Relaxed structures from a DFT study of these cases:
- the reaction O-H* + Hf(NMe2)4 → O-Hf(NMe2)3* + HNMe2 (Hf(NMe2)4 = tetrakis(dimethylamido)hafnium) at a full inhibitor layer of butanethiol (bound by BuSH + OH* → C4H9S* + H2O; 2.7 per nm²), less one molecule per cell, on amorphous TiO2 with 4.1 OH per nm²
- the reaction [C4H9S]* + Hf(NMe2)4 → NMe2* + [C4H9S]Hf(NMe2)3 (Hf(NMe2)4 = tetrakis(dimethylamido)hafnium) at a full inhibitor layer of butanethiol (bound by BuSH + OH* → C4H9S* + H2O; 2.7 per nm²), less one molecule per cell, on amorphous TiO2 with 4.1 OH per nm²
- tetrakis(dimethylamido)hafnium adsorbed on a full inhibitor layer of butanethiol (bound by BuSH + OH* → C4H9S* + H2O; 2.7 per nm²) on amorphous TiO2 with 4.1 OH per nm²
- the reaction O-H* + Hf(NMe2)4 → O-Hf(NMe2)3* + HNMe2 (Hf(NMe2)4 = tetrakis(dimethylamido)hafnium) at a full inhibitor layer of butanethiol (bound by BuSH + OH* → C4H9S* + H2O; 2.7 per nm²) on amorphous TiO2 with 4.1 OH per nm²
- tetrakis(dimethylamido)hafnium adsorbed on a full inhibitor layer of butanethiol (bound by BuSH + OH* → C4H9S* + H2O; 2.7 per nm²), less one molecule per cell, on amorphous TiO2 with 4.1 OH per nm²
- the reaction [C4H9S]* + Hf(NMe2)4 → NMe2* + [C4H9S]Hf(NMe2)3 (Hf(NMe2)4 = tetrakis(dimethylamido)hafnium) at a full inhibitor layer of butanethiol (bound by BuSH + OH* → C4H9S* + H2O; 2.7 per nm²) on amorphous TiO2 with 4.1 OH per nm²

They can include metastable forms and reference structures, such as a clean host or a free molecule. Learned potentials proposed many of the starting structures, and made any amorphous part.

A molecule (C10H27HfN3S), relaxed in r2SCAN+rVV10:
42
C10H27HfN3S
C -3.531 -1.238 -1.465
C -2.602 -0.116 -1.024
C -2.52 1.016 -2.034
C -1.561 2.133 -1.645
S 0.22 1.717 -1.86
H -4.546 -0.867 -1.627
H -3.188 -1.68 -2.404
H -3.58 -2.034 -0.721
H -1.602 -0.533 -0.852
H -2.927 0.287 -0.058
H -2.234 0.623 -3.015
H -3.52 1.453 -2.151
H -1.736 2.443 -0.612
H -1.72 3.006 -2.278
Hf 0.878 0.307 0.044
C 0.383 -2.324 -1.599
N 0.965 -1.659 -0.45
C 1.771 -2.572 0.339
H -0.32 -3.114 -1.297
H -0.154 -1.612 -2.228
H 1.158 -2.798 -2.22
H 2.221 -2.054 1.19
H 2.585 -3.013 -0.254
H 1.167 -3.402 0.734
C 3.277 1.268 1.926
N 2.722 0.84 0.666
C 3.713 0.774 -0.392
H 3.725 2.27 1.854
H 4.067 0.585 2.274
H 2.5 1.299 2.691
H 3.26 0.419 -1.328
H 4.153 1.758 -0.606
H 4.53 0.081 -0.145
C -0.485 1.881 2.08
N -0.339 0.509 1.632
C -1.128 -0.421 2.402
H 0.117 2.559 1.459
H -1.528 2.223 2.017
H -0.154 2.011 3.12
H -0.989 -1.435 2.026
H -0.848 -0.407 3.465
H -2.201 -0.183 2.347

A slab (C20H54HfN4O72S3Ti36), relaxed in r2SCAN+rVV10 with the first 47 atoms held:
190
Lattice="13 0 0 -6.5 11.2583 0 0 0 30" pbc="T T F"
O 7.145 3.862 6
O -3.152 5.491 6.403
O 4.19 3.112 6.476
O 3.922 0.177 6.751
Ti 8.773 4.061 6.781
O -2.293 8.465 6.923
O 9.6 2.466 7.042
Ti 5.65 3.967 7.07
Ti -2.344 6.75 7.475
Ti 3.905 1.723 7.724
O 5.365 5.664 7.66
Ti -2.189 10.043 7.885
O -0.652 6.258 7.987
Ti 9.406 1.253 8.396
O 8.118 4.448 8.43
O 4.618 8.38 8.356
O 4.009 11.092 8.418
O 5.609 2.754 8.466
O 7.615 0.843 8.588
O 2.293 1.978 8.579
O -0.467 9.516 8.633
O -3.709 9.711 8.83
Ti 5.281 6.845 9.042
O 4.681 0.531 9.054
O -3.212 6.684 9.059
O 7.301 7.459 9.077
O 1.489 4.777 9.332
O 6.505 10.214 9.357
Ti 4.756 9.804 9.48
Ti 6.247 1.338 9.596
Ti 8.244 5.801 9.605
Ti 0.101 5.889 9.558
Ti -5.105 9.102 9.731
O 9.809 2.031 9.945
O 3.756 6.204 9.909
Ti 1.299 1.832 10.098
Ti 0.307 9.35 10.187
O 2.165 9.78 10.227
O -0.526 1.768 10.281
O 6.402 5.481 10.282
O 0.693 7.411 10.531
Ti 2.87 4.807 10.566
O -1.097 5.112 10.661
O 4.293 3.589 10.766
O 5.373 8.192 10.752
O -0.17 11.157 10.923
O 1.778 0.325 10.963
O 6.784 2.577 11.075
Ti 10.991 1.42 11.196
O 8.911 5.04 11.155
O 1.803 3.082 11.341
O -1.347 8.967 11.338
O 4.383 10.73 11.253
O -4.431 8.731 11.429
Ti 5.8 4.271 11.46
Ti -2.442 4.93 11.835
Ti 2.68 10.123 11.934
O 1.956 5.524 12.103
O 8.786 0.693 12.204
O 10.694 3.04 12.172
O 4.674 5.607 12.35
Ti 1.54 7.313 12.282
Ti -2.88 8.562 12.29
Ti 5.106 7.523 12.389
O 3.143 8.161 12.358
O 0.952 9.345 12.439
O -2.427 6.762 12.499
Ti 2.201 0.109 12.724
Ti 7.457 1.84 12.673
Ti -0.727 10.402 12.671
O -2.688 10.539 12.751
O 6.828 6.971 12.966
O 11.96 1.185 13.065
Ti 1.912 3.418 13.221
O 6.319 3.93 13.332
O 6.238 0.777 13.447
O 5.557 9.041 13.407
O 2.289 1.668 13.572
O -5.511 10.383 13.655
O -2.106 4.769 13.774
Ti -1.422 2.982 13.888
H 0.23 6.012 13.95
O 0.532 6.932 13.866
O 0.307 3.627 13.987
O -3.72 8.193 14.037
Ti 7.337 8.339 14.006
Ti 5.552 10.85 13.965
O 8.355 2.617 14.12
O 3.231 4.122 14.242
Ti 4.77 5.066 14.206
O -0.995 9.368 14.198
O 3.648 10.547 14.167
Ti -2.862 6.449 14.395
O 4.435 6.826 14.556
H 7.113 0.307 14.995
Ti 7.495 4.216 15.018
O 8.626 5.603 14.993
O 10.727 2.449 15.362
Ti -0.233 8.247 15.35
H 2.072 0.327 15.531
O -1.574 6.907 15.506
O 1.521 8.871 15.466
O 7.899 0.318 15.57
O 5.96 4.9 15.646
O 6.737 7.96 15.624
H 4.081 1.206 15.699
Ti 2.816 10.069 15.719
Ti 9.017 1.894 15.796
H 1.639 5.602 15.961
S 12.762 0.264 16.089
Ti 5.016 7.465 16.262
C -4.96 11.21 16.401
O 8.113 3.225 16.521
H -0.482 4.341 16.482
O 4.105 8.973 16.491
H -4.797 10.133 16.484
C 4.212 1.595 16.712
H 3.822 2.618 16.725
O 9.793 0.397 16.912
H 5.288 1.646 16.903
C 1.785 5.825 17.022
H 10.74 0.438 17.137
H 1.438 6.839 17.238
S 3.582 5.737 17.324
C -0.405 4.655 17.529
H -2.473 7.421 17.502
S -0.63 8.963 17.543
C 2 0.689 17.65
H 1.62 1.715 17.618
H -0.897 5.63 17.583
H 7.598 6.036 17.642
H -2.569 10.966 17.697
C 3.528 0.723 17.761
H 1.568 3.835 17.791
H 7.622 8.406 17.831
C 1.067 4.803 17.894
H 10.815 3.573 18.142
H 6.186 5.102 18.142
N 5.906 7.211 18.168
C -2.118 8.15 18.232
H -0.684 2.66 18.332
C 6.751 6.016 18.34
H -2.891 8.915 18.347
H 6.165 9.317 18.251
C -1.13 3.655 18.417
H 1.565 0.219 18.538
C 6.725 8.401 18.459
H 2.168 9.772 18.73
H 3.786 1.09 18.759
H 1.175 5.093 18.946
H 3.921 9.598 18.887
H 4.134 3.622 19
H -3.207 5.854 19.288
H 7.158 5.978 19.358
C 2.974 9.498 19.427
H -1.082 3.955 19.468
H -0.943 6.846 19.473
H 7.026 8.402 19.512
C -1.832 7.478 19.567
Hf 4.271 6.805 19.705
N 2.796 8.154 19.934
C 3.802 3.655 20.038
C -3.002 6.625 20.041
H 2.818 3.161 20.088
H -3.905 7.242 20.1
H 0.723 8.387 20.145
H 2.967 10.244 20.237
H -1.594 8.236 20.32
N 3.733 5.016 20.519
H 4.496 3.051 20.643
C 1.588 8.045 20.723
H 1.409 7.01 21.021
N 5.51 7.356 21.264
H 4.977 9.392 21.269
H -1.814 5.38 21.358
C -2.732 5.972 21.389
H 6.276 5.43 21.603
H 1.645 8.662 21.633
H 9.453 5.309 21.686
H 6.663 9.082 21.711
H 7.454 6.736 21.849
C 5.633 8.695 21.795
C 3.296 5.048 21.904
H 2.28 4.639 22.011
C 6.394 6.454 21.967
H -2.612 6.725 22.172
H 3.292 6.069 22.293
H 3.958 4.452 22.55
H 5.371 8.733 22.864
H 6.189 6.45 23.05

A slab (C20H54HfN4O72S3Ti36), relaxed in r2SCAN+rVV10 with the first 47 atoms held:
190
Lattice="13 0 0 -6.5 11.2583 0 0 0 30" pbc="T T F"
O 7.145 3.862 6
O -3.152 5.491 6.403
O 4.19 3.112 6.476
O 3.922 0.177 6.751
Ti 8.773 4.061 6.781
O -2.293 8.465 6.923
O 9.6 2.466 7.042
Ti 5.65 3.967 7.07
Ti -2.344 6.75 7.475
Ti 3.905 1.723 7.724
O 5.365 5.664 7.66
Ti -2.189 10.043 7.885
O -0.652 6.258 7.987
Ti 9.406 1.253 8.396
O 8.118 4.448 8.43
O 4.618 8.38 8.356
O 4.009 11.092 8.418
O 5.609 2.754 8.466
O 7.615 0.843 8.588
O 2.293 1.978 8.579
O -0.467 9.516 8.633
O -3.709 9.711 8.83
Ti 5.281 6.845 9.042
O 4.681 0.531 9.054
O -3.212 6.684 9.059
O 7.301 7.459 9.077
O 1.489 4.777 9.332
O 6.505 10.214 9.357
Ti 4.756 9.804 9.48
Ti 6.247 1.338 9.596
Ti 8.244 5.801 9.605
Ti 0.101 5.889 9.558
Ti -5.105 9.102 9.731
O 9.809 2.031 9.945
O 3.756 6.204 9.909
Ti 1.299 1.832 10.098
Ti 0.307 9.35 10.187
O 2.165 9.78 10.227
O -0.526 1.768 10.281
O 6.402 5.481 10.282
O 0.693 7.411 10.531
Ti 2.87 4.807 10.566
O -1.097 5.112 10.661
O 4.293 3.589 10.766
O 5.373 8.192 10.752
O -0.17 11.157 10.923
O 1.778 0.325 10.963
O 6.782 2.576 11.078
Ti 10.991 1.425 11.198
O 8.911 5.041 11.155
O 1.8 3.086 11.336
O -1.361 8.974 11.318
O 4.383 10.731 11.255
O -4.42 8.741 11.432
Ti 5.797 4.273 11.463
Ti -2.443 4.939 11.837
Ti 2.681 10.12 11.935
O 1.954 5.518 12.103
O 8.79 0.692 12.202
O 10.697 3.048 12.171
Ti 1.536 7.31 12.281
Ti -2.872 8.571 12.308
O 4.666 5.606 12.35
Ti 5.103 7.52 12.386
O 3.14 8.159 12.36
O 0.947 9.345 12.436
O -2.433 6.769 12.507
Ti -0.738 10.408 12.648
Ti 2.188 0.117 12.728
Ti 7.46 1.834 12.671
O -2.692 10.569 12.743
O 6.818 6.967 12.973
O 11.948 1.189 13.07
Ti 1.895 3.434 13.214
O 6.306 3.932 13.338
O 6.243 0.761 13.445
O 5.552 9.038 13.402
O 2.25 1.68 13.567
O -5.519 10.384 13.669
O -2.118 4.774 13.778
Ti -1.433 2.989 13.896
H 0.237 5.981 13.938
O 0.528 6.904 13.853
O 0.293 3.644 13.993
O -3.738 8.195 14.049
Ti 7.324 8.335 14.016
Ti 5.545 10.847 13.957
O 8.345 2.617 14.116
O -1.06 9.294 14.121
O 3.221 4.114 14.245
Ti 4.76 5.063 14.209
O 3.644 10.535 14.162
Ti -2.878 6.45 14.407
O 4.416 6.815 14.574
H 7.11 0.294 14.972
Ti 7.478 4.21 15.023
O 8.611 5.597 15.002
H 4.242 1.877 15.326
Ti -0.254 8.246 15.308
O 10.705 2.469 15.37
O 1.513 8.85 15.429
O 7.899 0.304 15.544
O -1.594 6.913 15.521
O 6.716 7.951 15.631
H 4.272 0.149 15.687
O 5.941 4.89 15.654
Ti 2.798 10.054 15.707
H -4.514 10.964 15.654
Ti 9.005 1.887 15.796
S 12.695 0.267 16.092
C 4.417 1.145 16.118
H 1.612 5.649 16.078
H 1.839 2.189 16.178
Ti 5 7.456 16.278
H 5.463 1.206 16.425
C 1.462 0.104 16.521
O 8.083 3.207 16.52
O 4.074 8.956 16.506
H -0.545 4.556 16.665
O 9.769 0.388 16.907
C 2.014 1.45 16.966
H 10.717 0.433 17.131
C 1.8 5.902 17.126
H -2.942 9.709 17.241
C 3.504 1.413 17.307
H 1.517 6.942 17.306
H -4.976 10.628 17.327
S 3.598 5.723 17.388
H -2.756 7.959 17.391
S -0.64 9.114 17.428
H 7.614 6.113 17.609
H 3.761 2.389 17.727
C -0.44 4.885 17.705
H -0.877 5.887 17.748
H 1.448 1.782 17.842
H 7.564 8.514 17.754
C -2.422 8.922 17.788
H 1.487 3.963 17.987
H 3.688 0.678 18.1
C 1.042 4.96 18.053
H 6.246 5.154 18.178
N 5.918 7.259 18.186
H 10.73 3.906 18.337
C 6.796 6.084 18.34
H 6.119 9.366 18.321
C 6.721 8.462 18.451
H -0.818 2.925 18.554
C -1.214 3.942 18.615
H 2.027 9.703 18.63
H 3.778 9.671 18.885
H 1.177 5.291 19.089
H 4.468 3.733 19.219
H 7.244 6.069 19.342
C -2.677 9.01 19.289
C 2.813 9.499 19.373
H 7.101 8.438 19.477
H -3.721 9.299 19.459
H -1.153 4.263 19.659
Hf 4.287 6.899 19.733
H -3.141 6.958 19.705
H -1.426 7.308 19.674
H -2.065 9.813 19.715
N 2.717 8.153 19.893
C -2.392 7.699 20.011
H 0.613 8.151 19.964
H 3.107 3.216 20.219
C 4.059 3.771 20.227
H 2.701 10.252 20.169
C 1.475 7.947 20.611
N 3.877 5.137 20.657
H 4.744 3.227 20.896
H 1.397 6.918 20.968
N 5.504 7.614 21.242
H 4.803 9.595 21.223
C -2.386 7.849 21.525
H 1.401 8.617 21.482
H 6.547 9.448 21.501
H 6.405 5.755 21.624
H 7.535 7.124 21.642
C 5.567 8.981 21.704
H -1.582 8.517 21.843
C 6.509 6.808 21.9
H -3.327 8.274 21.884
C 3.419 5.201 22.032
H -2.242 6.89 22.026
H 2.433 4.725 22.15
H 3.337 6.237 22.37
H 4.114 4.686 22.712
H 5.41 9.047 22.792
H 6.426 6.877 22.996

A slab (C12H30O72S3Ti36), relaxed in r2SCAN+rVV10 with the first 47 atoms held:
153
Lattice="13 0 0 -6.5 11.2583 0 0 0 27.5" pbc="T T F"
O 7.145 3.862 6
O -3.152 5.491 6.403
O 4.19 3.112 6.476
O 3.922 0.177 6.751
Ti 8.773 4.061 6.781
O -2.293 8.465 6.923
O 9.6 2.466 7.042
Ti 5.65 3.967 7.069
Ti -2.344 6.75 7.476
Ti 3.905 1.723 7.724
O 5.365 5.664 7.66
Ti -2.189 10.043 7.885
O -0.652 6.258 7.987
Ti 9.406 1.253 8.396
O 8.118 4.448 8.43
O 4.618 8.38 8.356
O 4.009 11.092 8.418
O 5.609 2.754 8.466
O 7.615 0.843 8.588
O 2.293 1.978 8.579
O -0.467 9.516 8.633
O -3.709 9.711 8.83
Ti 5.281 6.845 9.042
O 4.681 0.531 9.054
O -3.212 6.684 9.059
O 7.301 7.459 9.077
O 1.489 4.777 9.332
O 6.505 10.214 9.357
Ti 4.756 9.804 9.48
Ti 6.247 1.338 9.596
Ti 8.244 5.801 9.605
Ti 0.101 5.889 9.558
Ti -5.105 9.102 9.731
O 9.809 2.031 9.945
O 3.756 6.204 9.909
Ti 1.299 1.832 10.098
Ti 0.307 9.35 10.187
O 2.165 9.78 10.227
O -0.526 1.768 10.281
O 6.402 5.481 10.282
O 0.693 7.411 10.531
Ti 2.87 4.807 10.566
O -1.097 5.112 10.661
O 4.293 3.589 10.766
O 5.373 8.192 10.752
O -0.17 11.157 10.923
O 1.778 0.325 10.963
O 6.785 2.582 11.056
Ti 10.989 1.417 11.195
O 8.911 5.039 11.154
O 1.804 3.08 11.344
O -1.365 8.972 11.326
O 4.386 10.72 11.257
Ti 5.804 4.264 11.448
O -4.414 8.729 11.426
Ti -2.445 4.935 11.839
Ti 2.671 10.146 11.95
O 1.967 5.521 12.101
O 8.774 0.714 12.171
O 10.701 3.043 12.162
Ti 1.535 7.307 12.283
Ti -2.874 8.562 12.313
O 4.689 5.621 12.365
Ti 5.085 7.528 12.378
O 3.147 8.148 12.37
O 0.951 9.347 12.441
O -2.441 6.76 12.522
Ti 2.165 0.084 12.726
Ti 7.437 1.849 12.667
Ti -0.742 10.395 12.657
O -2.708 10.553 12.756
O 6.815 6.975 13.01
O 11.935 1.175 13.057
Ti 1.884 3.392 13.218
O 6.319 3.898 13.301
O 6.223 0.77 13.432
O 5.499 8.977 13.517
O 2.196 1.638 13.587
O -5.567 10.335 13.624
O -2.156 4.751 13.787
O 0.512 6.901 13.839
Ti -1.441 2.973 13.887
H 0.247 5.97 13.929
O 0.282 3.648 13.972
Ti 5.501 10.836 13.963
O 8.341 2.608 14.116
O -3.757 8.19 14.056
Ti 7.322 8.323 14.055
O -1.05 9.288 14.125
O 3.58 10.549 14.073
O 3.242 4.042 14.239
Ti 4.766 4.988 14.194
Ti -2.901 6.428 14.417
O 4.34 6.71 14.685
H 7.077 0.327 14.936
Ti 7.482 4.172 15.038
O 8.567 5.603 15
O 10.703 2.416 15.348
Ti -0.275 8.227 15.343
O 7.862 0.307 15.513
H 4.265 1.831 15.456
O -1.614 6.879 15.528
O 1.491 8.807 15.474
H 4.258 0.072 15.635
O 5.89 4.727 15.644
O 6.771 7.968 15.744
Ti 2.761 10.057 15.657
H -4.527 10.872 15.662
Ti 9 1.86 15.792
S 12.708 0.325 16.046
C 4.436 1.014 16.162
Ti 5.041 7.55 16.174
H 1.931 2.071 16.297
H 0.706 5.759 16.274
O 4.11 9.076 16.384
C 1.441 0 16.532
H 5.486 1.018 16.456
O 8.117 3.193 16.525
H 2.709 7.006 16.762
O 9.731 0.347 16.889
H 0.107 3.41 16.863
H 10.673 0.347 17.137
C 2.059 1.292 17.054
H -1.254 4.494 17.148
H 2.61 4.506 17.143
C 0.673 5.458 17.33
H -3.101 9.32 17.261
H -5.081 10.48 17.298
C 3.546 1.169 17.388
S -0.721 9.108 17.436
C -0.239 4.25 17.468
H -2.622 7.639 17.495
C 2.112 5.235 17.791
C 2.862 6.558 17.753
C -2.451 8.66 17.839
H 1.502 1.615 17.938
H 3.84 2.074 17.929
H 0.245 6.303 17.881
H 3.71 0.335 18.08
S 4.66 6.398 18.107
H -0.288 3.914 18.506
H 2.445 7.272 18.468
H 2.132 4.826 18.806
C -2.729 8.772 19.33
H -3.81 8.655 19.477
H -2.47 9.774 19.688
H -2.262 6.729 19.787
H -0.917 7.834 19.997
C -1.994 7.725 20.158
C -2.31 7.828 21.643
H -3.38 7.706 21.827
H -2.016 8.803 22.038
H -1.785 7.064 22.219

A slab (C12H30O72S3Ti36), relaxed in r2SCAN+rVV10 with the first 47 atoms held:
153
Lattice="13 0 0 -6.5 11.2583 0 0 0 27.5" pbc="T T F"
O 7.145 3.862 6
O -3.152 5.491 6.403
O 4.19 3.112 6.476
O 3.922 0.177 6.751
Ti 8.773 4.061 6.781
O -2.293 8.465 6.923
O 9.6 2.466 7.042
Ti 5.65 3.967 7.069
Ti -2.344 6.75 7.476
Ti 3.905 1.723 7.724
O 5.365 5.664 7.66
Ti -2.189 10.043 7.885
O -0.652 6.258 7.987
Ti 9.406 1.253 8.396
O 8.118 4.448 8.43
O 4.618 8.38 8.356
O 4.009 11.092 8.418
O 5.609 2.754 8.466
O 7.615 0.843 8.588
O 2.293 1.978 8.579
O -0.467 9.516 8.633
O -3.709 9.711 8.83
Ti 5.281 6.845 9.042
O 4.681 0.531 9.054
O -3.212 6.684 9.059
O 7.301 7.459 9.077
O 1.489 4.777 9.332
O 6.505 10.214 9.357
Ti 4.756 9.804 9.48
Ti 6.247 1.338 9.596
Ti 8.244 5.801 9.605
Ti 0.101 5.889 9.558
Ti -5.105 9.102 9.731
O 9.809 2.031 9.945
O 3.756 6.204 9.909
Ti 1.299 1.832 10.098
Ti 0.307 9.35 10.187
O 2.165 9.78 10.227
O -0.526 1.768 10.281
O 6.402 5.481 10.282
O 0.693 7.411 10.531
Ti 2.87 4.807 10.566
O -1.097 5.112 10.661
O 4.293 3.589 10.766
O 5.373 8.192 10.752
O -0.17 11.157 10.923
O 1.778 0.325 10.963
O 6.785 2.576 11.076
Ti 10.99 1.42 11.197
O 8.908 5.043 11.157
O 1.807 3.08 11.342
O -1.366 8.974 11.307
O 4.382 10.724 11.258
Ti 5.803 4.263 11.449
O -4.407 8.732 11.426
Ti -2.444 4.935 11.837
Ti 2.671 10.133 11.943
O 1.96 5.521 12.1
O 8.773 0.705 12.192
O 10.695 3.042 12.164
O 4.673 5.615 12.337
Ti 1.531 7.306 12.29
Ti -2.86 8.567 12.313
Ti 5.08 7.53 12.381
O 3.137 8.159 12.35
O 0.944 9.348 12.441
O -2.426 6.763 12.513
Ti 2.17 0.091 12.725
Ti 7.444 1.839 12.682
Ti -0.741 10.402 12.65
O -2.703 10.568 12.737
O 6.803 6.967 13.001
O 11.929 1.177 13.065
Ti 1.893 3.394 13.218
O 6.283 3.913 13.329
O 6.223 0.76 13.452
O 5.507 8.996 13.486
O 2.226 1.644 13.585
O -5.559 10.344 13.626
O -2.138 4.755 13.776
Ti -1.444 2.976 13.892
O 0.556 6.911 13.88
O 0.285 3.63 13.96
H 0.288 5.982 13.984
Ti 7.324 8.323 14.038
Ti 5.51 10.839 13.966
O 8.333 2.636 14.115
O -3.753 8.181 14.055
O -1.099 9.247 14.078
O 3.593 10.541 14.119
O 3.241 4.06 14.245
Ti 4.751 5.027 14.167
Ti -2.874 6.433 14.407
O 4.298 6.775 14.567
H 7.07 0.343 14.973
Ti 7.464 4.223 15.037
O 8.601 5.596 14.994
Ti -0.298 8.254 15.335
O 10.697 2.443 15.363
O 7.863 0.34 15.539
O -1.58 6.859 15.516
O 1.443 8.889 15.471
O 5.919 4.943 15.619
O 6.752 7.969 15.704
Ti 2.762 10.073 15.689
H -4.6 10.66 15.669
Ti 8.986 1.895 15.799
H 4.012 0.525 15.916
S 12.706 0.293 16.064
H 1.979 1.949 16.134
Ti 5.006 7.507 16.11
H 0.201 4.777 16.338
O 4.047 8.982 16.431
H 4.29 2.97 16.493
O 8.069 3.22 16.519
C -5.064 11.162 16.517
H -3.108 8.658 16.785
O 9.738 0.374 16.898
C 3.707 0.921 16.893
C 2.202 1.174 16.873
H 1.85 6.673 16.882
H 10.683 0.387 17.135
H 5.578 1.979 17.191
C 4.504 2.176 17.211
H -5.103 10.454 17.347
H 0.155 3.339 17.352
C 0.276 4.424 17.371
S -0.823 9.124 17.416
H 2.432 4.348 17.479
H 8.368 6.877 17.535
H 3.949 0.142 17.619
C -2.563 8.636 17.731
H 1.866 1.555 17.842
H -2.174 6.53 17.833
H -0.568 4.847 17.921
C 1.798 6.354 17.932
C 1.602 4.844 17.991
S 4.604 6.233 17.981
H 4.261 2.566 18.202
H 0.92 6.853 18.361
C -2.711 7.285 18.411
H -2.98 9.423 18.364
C 8.822 6.878 18.532
H 9.173 4.743 18.589
H 3.056 7.967 18.649
C 3.024 6.878 18.666
H 1.644 4.517 19.037
H 8.274 7.631 19.112
H 7.599 5.221 19.219
C 8.651 5.507 19.171
H -2.243 7.321 19.401
H 3.011 6.553 19.71
H 9.056 5.491 20.186

A slab (C12H30O72S3Ti36), relaxed in r2SCAN+rVV10 with the first 47 atoms held:
153
Lattice="13 0 0 -6.5 11.2583 0 0 0 27.5" pbc="T T F"
O 7.145 3.862 6
O -3.152 5.491 6.403
O 4.19 3.112 6.476
O 3.922 0.177 6.751
Ti 8.773 4.061 6.781
O -2.293 8.465 6.923
O 9.6 2.466 7.042
Ti 5.65 3.967 7.069
Ti -2.344 6.75 7.476
Ti 3.905 1.723 7.724
O 5.365 5.664 7.66
Ti -2.189 10.043 7.885
O -0.652 6.258 7.987
Ti 9.406 1.253 8.396
O 8.118 4.448 8.43
O 4.618 8.38 8.356
O 4.009 11.092 8.418
O 5.609 2.754 8.466
O 7.615 0.843 8.588
O 2.293 1.978 8.579
O -0.467 9.516 8.633
O -3.709 9.711 8.83
Ti 5.281 6.845 9.042
O 4.681 0.531 9.054
O -3.212 6.684 9.059
O 7.301 7.459 9.077
O 1.489 4.777 9.332
O 6.505 10.214 9.357
Ti 4.756 9.804 9.48
Ti 6.247 1.338 9.596
Ti 8.244 5.801 9.605
Ti 0.101 5.889 9.558
Ti -5.105 9.102 9.731
O 9.809 2.031 9.945
O 3.756 6.204 9.909
Ti 1.299 1.832 10.098
Ti 0.307 9.35 10.187
O 2.165 9.78 10.227
O -0.526 1.768 10.281
O 6.402 5.481 10.282
O 0.693 7.411 10.531
Ti 2.87 4.807 10.566
O -1.097 5.112 10.661
O 4.293 3.589 10.766
O 5.373 8.192 10.752
O -0.17 11.157 10.923
O 1.778 0.325 10.963
O 6.788 2.58 11.058
Ti 10.989 1.42 11.197
O 8.908 5.039 11.155
O 1.802 3.082 11.342
O -1.367 8.975 11.328
O 4.386 10.721 11.261
Ti 5.806 4.26 11.443
O -4.413 8.729 11.426
Ti -2.446 4.936 11.837
Ti 2.671 10.146 11.95
O 1.965 5.52 12.102
O 8.774 0.715 12.173
O 10.7 3.043 12.162
Ti 1.533 7.307 12.289
Ti -2.874 8.565 12.318
O 4.688 5.619 12.352
Ti 5.083 7.53 12.379
O 3.143 8.149 12.365
O 0.948 9.348 12.445
O -2.441 6.762 12.52
Ti 2.161 0.085 12.726
Ti 7.441 1.851 12.671
Ti -0.743 10.399 12.656
O -2.712 10.56 12.751
O 6.81 6.971 13.016
O 11.935 1.18 13.065
Ti 1.88 3.397 13.215
O 6.313 3.896 13.304
O 6.224 0.773 13.432
O 5.499 8.978 13.514
O 2.191 1.643 13.581
O -5.568 10.335 13.625
O -2.159 4.751 13.779
Ti -1.443 2.976 13.891
O 0.533 6.9 13.862
O 0.281 3.651 13.976
H 0.268 5.971 13.966
Ti 5.502 10.836 13.965
O 8.345 2.618 14.118
O -3.764 8.185 14.062
Ti 7.313 8.318 14.065
O -1.072 9.289 14.121
O 3.583 10.552 14.078
O 3.247 4.041 14.232
Ti 4.77 4.989 14.174
Ti -2.897 6.426 14.414
O 4.326 6.724 14.648
H 7.074 0.34 14.946
Ti 7.477 4.181 15.043
O 8.573 5.596 15.009
Ti -0.282 8.238 15.336
H 4.251 1.835 15.353
O 10.705 2.445 15.365
O 7.865 0.321 15.515
O -1.601 6.867 15.512
O 1.473 8.829 15.462
O 5.889 4.775 15.634
H -4.507 10.951 15.637
H 4.279 0.105 15.715
O 6.753 7.95 15.745
Ti 2.757 10.06 15.66
Ti 9.001 1.871 15.796
S 12.7 0.281 16.063
C 4.425 1.1 16.143
H 1.867 2.157 16.189
Ti 5.011 7.521 16.152
H 2.781 5.52 16.424
O 4.082 9.044 16.373
C 1.463 0.076 16.508
H 5.47 1.16 16.454
O 8.099 3.194 16.529
H 0.651 4.424 16.747
H -3.022 8.742 16.763
O 9.738 0.355 16.885
C 2.023 1.414 16.977
H 10.676 0.359 17.145
H 2.271 7.037 17.179
C 3.51 1.36 17.333
H -4.993 10.578 17.295
H 0.034 5.942 17.384
C 2.72 6.058 17.373
S -0.728 9.075 17.446
H 8.347 7.058 17.488
C 0.49 4.988 17.675
C -2.503 8.709 17.724
H 1.448 1.75 17.845
H 3.779 2.322 17.783
H -2.235 6.587 17.882
S 4.435 6.307 18.019
H 3.682 0.605 18.108
H -1.417 4.027 18.051
C 1.841 5.267 18.331
H -2.882 9.538 18.327
C -2.75 7.383 18.426
C 8.761 7.055 18.501
C -0.479 4.231 18.572
H 2.334 4.324 18.592
H 8.99 4.904 18.604
H -0.059 3.273 18.889
H 8.235 7.848 19.048
H 7.427 5.477 19.174
C 8.494 5.706 19.155
H 1.703 5.825 19.261
H -2.313 7.414 19.429
H -0.714 4.806 19.471
H 8.862 5.685 20.184
